Relaxed structures: In0.75Al0.1875Ga0.0625As/In0.3125Al0.6875As0.25Sb0.75 on In0.875Al0.125As(001)

Each layer is strained to the substrate's lattice, and an alloy is one quasirandom cell.

Bulk In0.3125Al0.6875As0.25Sb0.75, strained in its (001) plane (11 Al, 4 As, 5 In and 12 Sb atoms), relaxed in r2SCAN+rVV10:
32
Lattice="8.5334 0 0 0 8.5334 0 0 0 12.5375" pbc="T T T"
Al 4.272 4.155 0.593
Al 8.524 4.269 0.693
Al 4.275 0.072 0.8
In 8.513 8.521 0.883
As 2.26 0.018 2.214
Sb 2.159 4.252 2.16
Sb 6.369 4.338 2.249
As 6.263 8.467 2.297
In 2.178 2.054 3.832
In 2.188 6.484 3.814
Al 6.343 6.531 3.822
In 6.363 2.038 3.863
Sb 8.464 6.547 5.447
Sb 0.024 1.999 5.538
Sb 4.25 2.103 5.649
Sb 4.339 6.449 5.561
Al 4.272 4.294 7.079
In 8.52 4.283 7.082
Al 0.11 8.53 7.224
Al 4.173 8.52 7.211
As 2.158 0.013 8.683
Sb 6.394 0.017 8.673
Sb 2.232 4.261 8.734
Sb 6.293 4.239 8.75
Al 2.174 6.523 10.127
Al 2.257 2.017 10.22
Al 6.37 6.422 10.214
Al 6.265 2.094 10.307
Sb 0.004 2.152 11.676
Sb 0.026 6.372 11.662
As 4.254 2.047 11.775
Sb 4.249 6.452 11.769

A superlattice of the two layers (19 Al, 30 As, 1 Ga, 28 In and 18 Sb atoms), relaxed in r2SCAN:
96
Lattice="8.5334 0 0 0 8.5334 0 0 0 36.5507" pbc="T T T"
In 4.276 4.3 0.733
In 8.52 4.318 0.722
Al 4.278 8.515 0.81
In 8.518 8.494 0.79
As 2.139 4.285 2.246
As 2.239 8.52 2.203
As 6.29 8.526 2.224
As 6.391 4.279 2.264
In 2.193 2.13 3.767
In 6.347 2.13 3.763
In 2.196 6.408 3.773
In 6.337 6.408 3.777
As 8.525 2.132 5.211
As -0.001 6.406 5.189
As 4.284 2.138 5.406
As 4.266 6.397 5.395
Ga 4.281 4.281 6.73
In 8.507 4.284 6.718
Al 4.283 8.52 6.71
In 8.506 8.521 6.705
As 2.231 0.001 8.055
As 2.237 4.265 8.098
As 6.292 8.434 8.149
As 6.284 4.362 8.189
In 2.196 2.113 9.595
In 6.342 2.114 9.595
In 2.19 6.419 9.594
Al 6.339 6.42 9.593
As 8.433 6.394 10.927
As 0.004 2.137 11.025
As 4.367 6.504 11.098
As 4.268 2.029 11.192
In 4.281 4.287 12.54
In 8.517 4.29 12.519
In 8.521 8.507 12.501
Al 4.281 8.513 12.552
As 2.225 8.514 13.937
As 2.136 4.275 14.033
As 6.31 8.528 13.95
As 6.397 4.265 14.057
In 2.169 2.102 15.524
In 6.372 2.097 15.52
In 2.174 6.422 15.531
In 6.364 6.429 15.522
As 8.522 2.169 17.02
As 8.528 6.353 16.995
As 4.287 2.09 17.129
As 4.277 6.423 17.115
Al 8.497 4.274 18.308
Al 4.303 4.264 18.36
Al 4.284 8.512 18.486
In 8.518 8.512 18.514
Sb 2.119 4.274 19.803
As 6.283 8.44 19.949
As 2.252 8.52 19.858
Sb 6.415 4.354 19.953
In 2.178 2.053 21.436
In 6.367 2.021 21.496
In 2.157 6.477 21.478
Al 6.374 6.537 21.499
Sb 8.466 6.551 23.128
Sb 0.035 1.99 23.157
Sb 4.335 6.448 23.186
Sb 4.243 2.1 23.26
Al 4.272 4.289 24.689
In 8.52 4.264 24.709
Al 4.171 8.522 24.824
Al 0.115 0.011 24.862
As 2.164 0.019 26.294
Sb 6.391 0.022 26.283
Sb 2.238 4.258 26.341
Sb 6.286 4.235 26.36
Al 2.176 6.525 27.72
Al 2.26 2.017 27.817
Al 6.368 6.422 27.812
Al 6.262 2.095 27.91
Sb 0.03 6.367 29.245
Sb 0.009 2.16 29.259
As 4.248 2.041 29.359
Sb 4.244 6.462 29.355
Al 4.255 4.153 30.681
Al 0.005 4.27 30.817
Al 4.27 0.079 30.926
In 8.512 8.524 30.986
As 2.247 0.025 32.327
Sb 2.177 4.247 32.282
Sb 6.348 4.34 32.308
As 6.271 8.482 32.399
In 6.362 2.071 33.942
In 2.205 6.491 33.92
Al 6.328 6.513 33.875
In 2.179 2.049 33.961
Sb 8.438 6.442 35.466
Sb 0.001 2.108 35.629
Sb 4.367 6.521 35.639
Sb 4.274 2.031 35.742
